Relaxed crystal structures

LiMn2Pd3 (P4/mmm), relaxed in r2SCAN:
{"group": "P4/mmm", "cell": {"a": 2.915, "c": 10.012}, "sites": [["Li", "1a", 0, 0, 0], ["Mn", "2g", 0, 0, 0.3232], ["Pd", "1d", 0.5, 0.5, 0.5], ["Pd", "2h", 0.5, 0.5, 0.1544]]}

LiMn2Pd3 (P2/m), relaxed in r2SCAN:
{"group": "P2/m", "cell": {"a": 4.525, "b": 2.869, "c": 6.734, "beta": 99.27}, "sites": [["Li", "1a", 0, 0, 0], ["Mn", "2m", 0.3427, 0, 0.6647], ["Pd", "1e", 0.5, 0.5, 0], ["Pd", "2n", 0.156, 0.5, 0.3305]]}

LiMn2Pd3 (C2/m), relaxed in r2SCAN:
{"group": "C2/m", "cell": {"a": 8.022, "b": 4.085, "c": 5.349, "beta": 99.54}, "sites": [["Li", "2a", 0, 0, 0], ["Mn", "4i", 0.6673, 0, 0.3343], ["Pd", "2c", 0, 0, 0.5], ["Pd", "4i", 0.3341, 0, 0.1639]]}

LiMn2Pd3 (P2/m), relaxed in r2SCAN:
{"group": "P2/m", "cell": {"a": 4.524, "b": 2.866, "c": 13.498, "beta": 99.14}, "sites": [["Li", "2m", 0.649, 0, 0.1638], ["Mn", "1a", 0, 0, 0], ["Mn", "1c", 0, 0, 0.5], ["Mn", "2m", 0.3117, 0, 0.3319], ["Pd", "1e", 0.5, 0.5, 0], ["Pd", "2n", 0.1506, 0.5, 0.1663], ["Pd", "2n", 0.8119, 0.5, 0.332], ["Pd", "1h", 0.5, 0.5, 0.5]]}

LiMn2Pd3 (C2/m), relaxed in r2SCAN:
{"group": "C2/m", "cell": {"a": 8.99, "b": 5.8, "c": 6.733, "beta": 99.68}, "sites": [["Li", "4i", 0.334, 0, 0.3314], ["Mn", "2a", 0, 0, 0], ["Mn", "2b", 0, 0.5, 0], ["Mn", "4i", 0.8375, 0, 0.3328], ["Pd", "4e", 0.25, 0.25, 0], ["Pd", "8j", 0.0867, 0.2513, 0.3352]]}

LiMn2Pd3 (Pmma), relaxed in r2SCAN:
{"group": "Pmma", "cell": {"a": 6.88, "b": 2.87, "c": 8.706}, "sites": [["Li", "2e", 0.25, 0, 0.1604], ["Mn", "2e", 0.25, 0, 0.5096], ["Mn", "2e", 0.25, 0, 0.8317], ["Pd", "2b", 0, 0.5, 0], ["Pd", "4j", 0.0097, 0.5, 0.3319]]}

LiMn2Pd3 (I41/amd), relaxed in r2SCAN:
{"group": "I4_1/amd", "origin": 1, "cell": {"a": 3.797, "c": 24.266}, "sites": [["Li", "4a", 0, 0, 0], ["Mn", "8e", 0, 0, 0.3324], ["Pd", "4b", 0, 0, 0.5], ["Pd", "8e", 0, 0, 0.1662]]}

LiMn2Pd3 (Pmmm), relaxed in r2SCAN:
{"group": "Pmmm", "cell": {"a": 8.646, "b": 2.877, "c": 3.469}, "sites": [["Li", "1a", 0, 0, 0], ["Mn", "2i", 0.3281, 0, 0], ["Pd", "1h", 0.5, 0.5, 0.5], ["Pd", "2l", 0.163, 0.5, 0.5]]}

LiMn2Pd3 (Pmma), relaxed in r2SCAN:
{"group": "Pmma", "cell": {"a": 11.64, "b": 2.876, "c": 10.289}, "sites": [["Li", "2a", 0, 0, 0], ["Li", "2e", 0.25, 0, 0.3235], ["Mn", "4i", -0.0069, 0, 0.334], ["Mn", "2e", 0.25, 0, 0.6667], ["Mn", "2e", 0.25, 0, 1.0088], ["Pd", "4j", 0.1204, 0.5, 0.1687], ["Pd", "4j", 0.1268, 0.5, 0.4921], ["Pd", "4j", 0.1271, 0.5, 0.8389]]}

LiMn2Pd3 (P4/nmm), relaxed in r2SCAN:
{"group": "P4/nmm", "origin": 2, "cell": {"a": 5.77, "c": 10.375}, "sites": [["Li", "2a", 0.75, 0.25, 0], ["Li", "2c", 0.25, 0.25, 0.3355], ["Mn", "2c", 0.25, 0.25, 0.6696], ["Mn", "2c", 0.25, 0.25, 0.9958], ["Mn", "4f", 0.75, 0.25, 0.3311], ["Pd", "4e", 0, 0, 0.5], ["Pd", "8j", 0.0027, 0.0027, 0.1646]]}
